Relaxed structures from a DFT study of interstitial O in amorphous In-Ga oxide (In:Ga = 3:1)

They can include metastable forms and reference structures, such as a clean host or a free molecule. Learned potentials proposed many of the starting structures, and made any amorphous part.

A periodic cell (Ga18In54O109, charge -2), relaxed in HSE06:
181
Lattice="13.272 0 0 0 13.272 0 0 0 13.272" pbc="T T T"
O 8.645 7.354 0.034
O 5.87 2.388 0.176
O 8.507 4.823 0.214
O 9.064 9.864 0.335
O 0.239 11.958 0.317
O 5.214 12.93 0.266
O 3.353 2.332 0.411
O 11.509 2.548 0.43
O 3.651 5.169 0.352
O 1.113 6.812 0.412
In 12.413 0.459 0.547
O 3.6 10.459 0.738
O 5.841 7.247 0.785
Ga 12.646 10.553 1.026
Ga 7.363 6.124 1.087
In 9.505 11.73 1.071
In 12.771 4.029 1.189
O 11.308 5.574 1.174
In 6.919 0.813 1.258
In 12.548 7.364 1.302
O 6.309 10.345 1.272
In 4.68 3.687 1.462
In 9.735 2.685 1.568
O 1.514 3.954 1.643
Ga 9.085 8.557 1.636
In 1.964 1.799 1.844
In 4.877 8.915 1.911
O 0.208 9.171 1.854
In 4.195 12.1 1.936
O 6.419 4.698 1.968
In 2.287 5.965 2.028
O 11.239 11.051 2.129
O 10.724 7.897 2.204
O 0.193 0.761 2.421
O 8.357 6.851 2.549
O 10.602 1.074 2.636
Ga 10.14 6.035 2.633
O 3.104 7.937 2.565
O 7.996 1.943 2.677
O 8.381 12.287 2.731
O 5.745 0.069 2.868
O 9.38 4.326 2.852
O 2.863 0.098 2.963
O 3.705 2.772 3.056
O 12.239 3.62 3.129
O 0.449 6.587 3.103
O 8.269 9.351 3.175
In 6.908 10.982 3.318
In 7.491 3.808 3.531
O 3.772 5.386 3.454
O 4.819 10.716 3.465
In 1.388 8.701 3.627
O 5.837 7.984 3.66
In 12.146 1.729 3.898
O 1.957 10.756 3.881
In 1.051 12.701 3.948
In 9.118 0.465 4.023
Ga 7.629 7.841 4.139
In 11.281 10.432 4.056
In 4.745 1.327 4.181
In 12.857 5.06 4.419
O 10.851 6.077 4.404
Ga 3.419 3.951 4.611
In 4.345 6.998 4.674
O 6.028 3.061 4.767
O 12.575 11.9 4.872
O 0.532 1.157 5.012
O 1.551 4.322 4.95
O 12.979 9.194 4.981
O 7.894 6.106 5.138
In 3.589 11.333 5.098
O 10.231 9.077 5.157
O 10.794 0.97 5.329
O 9.888 11.706 5.292
O 2.512 7.723 5.426
O 7.867 0.936 5.565
O 3.354 2.333 5.602
O 9.111 3.577 5.641
Ga 9.569 5.323 5.553
O 7.119 11.051 5.621
O 4.679 13.077 5.657
In 11.54 7.732 5.927
O 7.794 8.594 5.912
O 12.248 3.478 5.991
Ga 8.928 10.179 6.013
O 3.864 5.185 6.142
O 13.045 6.302 6.186
Ga 0.261 10.57 6.204
O 1.696 11.842 6.231
In 1.075 2.631 6.276
Ga 11.277 12.617 6.257
In 7.3 2.834 6.535
In 1.851 5.86 6.457
O 5.433 7.409 6.521
O 4.207 10.024 6.503
In 6.634 12.913 6.498
Ga 7.024 6.482 6.79
In 10.465 2.317 6.939
In 6.138 9.419 6.86
O 10.36 6.083 7.047
O 6.55 4.707 7.291
O 12.108 11.201 7.271
In 3.982 1.456 7.426
In 2.939 8.711 7.398
O 6.04 1.519 7.607
O 1.037 9.53 7.592
O 1.068 4.237 7.737
In 12.284 4.897 7.694
O 11.169 0.464 7.799
Ga 4.76 4.753 7.753
O 9.255 10.328 7.848
O 1.846 1.435 7.87
O 11.354 8.456 7.942
In 1.778 12.61 8.117
O 8.66 2.344 8.16
O 1.949 6.985 8.184
O 3.891 3.308 8.412
O 7.781 7.049 8.361
O 3.829 12.814 8.36
O 11.055 3.529 8.53
Ga 11.107 10.243 8.516
O 7.088 12.55 8.5
O 6.034 10.13 8.824
In 9.855 7.078 8.901
In 0.146 8.107 8.879
O 4.872 5.885 9.209
O 12.244 6.33 9.272
O 3.739 8.596 9.349
In 2.013 3.227 9.37
In 7.272 1.306 9.45
In 8.501 11.392 9.534
In 5.257 12.046 9.556
In 11.074 0.207 9.828
O 10.586 11.435 9.84
In 9.565 3.618 9.921
O 1.156 12.26 9.95
In 3.051 6.662 10.003
O 12.441 9.602 10.047
In 6.809 6.098 10.054
O 0.296 2.316 10.199
Ga 5.248 9.143 10.205
O 8.934 5.715 10.382
O 8.768 0.077 10.463
O 7.59 3.137 10.491
O 9.807 8.491 10.571
O 5.731 0.467 10.7
O 2.066 4.921 10.684
O 1.058 7.49 10.743
O 10.435 1.875 10.967
O 6.458 7.999 10.976
O 2.916 2.232 11.069
In 1.3 0.726 11.245
In 13.077 5.834 11.153
O 7.534 10.629 11.193
O 11.129 4.556 11.289
O 4.762 10.729 11.264
Ga 11.419 8.805 11.411
In 13.209 11.239 11.373
O 12.489 13.247 11.364
In 12.202 2.765 11.668
O 6.072 5.284 11.905
O 3.732 7.486 11.903
In 8.191 8.814 11.899
O 1.728 10.139 11.866
O 2.897 12.899 12.113
Ga 9.24 0.662 12.173
In 4.401 1.141 12.201
O 11.754 7.2 12.287
Ga 3.182 11.134 12.34
In 7.243 3.556 12.451
In 2.23 3.742 12.532
O 0.213 4.344 12.502
In 10.011 5.867 12.456
In 1.89 8.254 12.515
O 11.963 10.009 12.647
In 6.406 11.406 12.749
Ga 4.863 6.361 12.782
O 0.733 1.695 13.098
O 8.573 2.039 13.2
O 7.938 12.76 13.232
O 10.536 13.077 13.202
